Relaxed crystal structures

Pb2RuIrO7 (Imma), relaxed in r2SCAN:
{"group": "Imma", "cell": {"a": 7.259, "b": 7.307, "c": 10.295}, "sites": [["Ru", "4a", 0, 0, 0], ["Ir", "4c", 0.25, 0.25, 0.25], ["Pb", "4b", 0, 0, 0.5], ["Pb", "4d", 0.25, 0.25, 0.75], ["O", "4e", 0, 0.25, 0.6209], ["O", "4e", 0, 0.25, 0.3292], ["O", "4e", 0, 0.25, 0.9278], ["O", "16j", 0.2027, 0.4491, 0.1239]]}

Pb4PtIr3O14 (R-3m), relaxed in r2SCAN:
{"group": "R-3m", "cell": {"a": 7.288, "c": 17.778}, "sites": [["Pt", "3a", 0, 0, 0], ["Ir", "9d", 0.5, 0, 0.5], ["Pb", "3b", 0, 0, 0.5], ["Pb", "9e", 0.5, 0, 0], ["O", "6c", 0, 0, 0.3734], ["O", "18h", 0.1362, 0.8638, 0.1932], ["O", "18h", 0.8621, 0.1379, 0.0571]]}

Pb4PtIr3O13 (R3m), relaxed in r2SCAN:
{"group": "R3m", "cell": {"a": 7.274, "c": 17.789}, "sites": [["Pt", "3a", 0, 0, 0.0008], ["Ir", "9b", 0.5006, 0.4994, 0.5001], ["Pb", "3a", 0, 0, 0.5022], ["Pb", "9b", 0.8369, 0.1631, 0.6657], ["O", "3a", 0, 0, 0.3746], ["O", "9b", 0.1335, 0.8665, 0.1909], ["O", "9b", 0.8646, 0.1354, 0.8083], ["O", "9b", 0.8645, 0.1355, 0.0587], ["O", "9b", 0.1375, 0.8625, 0.9427]]}

Sr4Co3IrO12 (Im-3m), relaxed in r2SCAN:
{"group": "Im-3m", "cell": {"a": 7.742}, "sites": [["Ir", "2a", 0, 0, 0], ["Co", "6b", 0, 0.5, 0.5], ["Sr", "8c", 0.25, 0.25, 0.25], ["O", "12e", 0.2472, 0, 0], ["O", "12d", 0.25, 0, 0.5]]}

Pb4PtIr3O14 (C2/m), relaxed in r2SCAN:
{"group": "C2/m", "cell": {"a": 10.405, "b": 10.197, "c": 7.244, "beta": 134}, "sites": [["Pt", "2a", 0, 0, 0], ["Ir", "2c", 0, 0, 0.5], ["Ir", "4f", 0.25, 0.25, 0.5], ["Pb", "2b", 0, 0.5, 0], ["Pb", "2d", 0, 0.5, 0.5], ["Pb", "4e", 0.25, 0.25, 0], ["O", "4i", 0.8904, 0, 0.1425], ["O", "8j", 0.4784, 0.1571, 0.7278], ["O", "8j", 0.1926, 0.1331, 0.2329], ["O", "8j", 0.1882, 0.1322, 0.6468]]}

Pb4PtIr3O14 (Pmna), relaxed in r2SCAN:
{"group": "Pmna", "cell": {"a": 7.289, "b": 7.268, "c": 10.295}, "sites": [["Pt", "2a", 0, 0, 0], ["Ir", "2d", 0, 0.5, 0], ["Ir", "4g", 0.25, 0.2488, 0.25], ["Pb", "2b", 0.5, 0, 0], ["Pb", "2c", 0.5, 0.5, 0], ["Pb", "4g", 0.25, 0.7459, 0.25], ["O", "4h", 0, 0.2448, 0.6264], ["O", "4h", 0, 0.2488, 0.3294], ["O", "4h", 0, 0.2527, 0.9192], ["O", "8i", 0.2037, 0.4521, 0.1248], ["O", "8i", 0.2075, 0.0434, 0.1261]]}
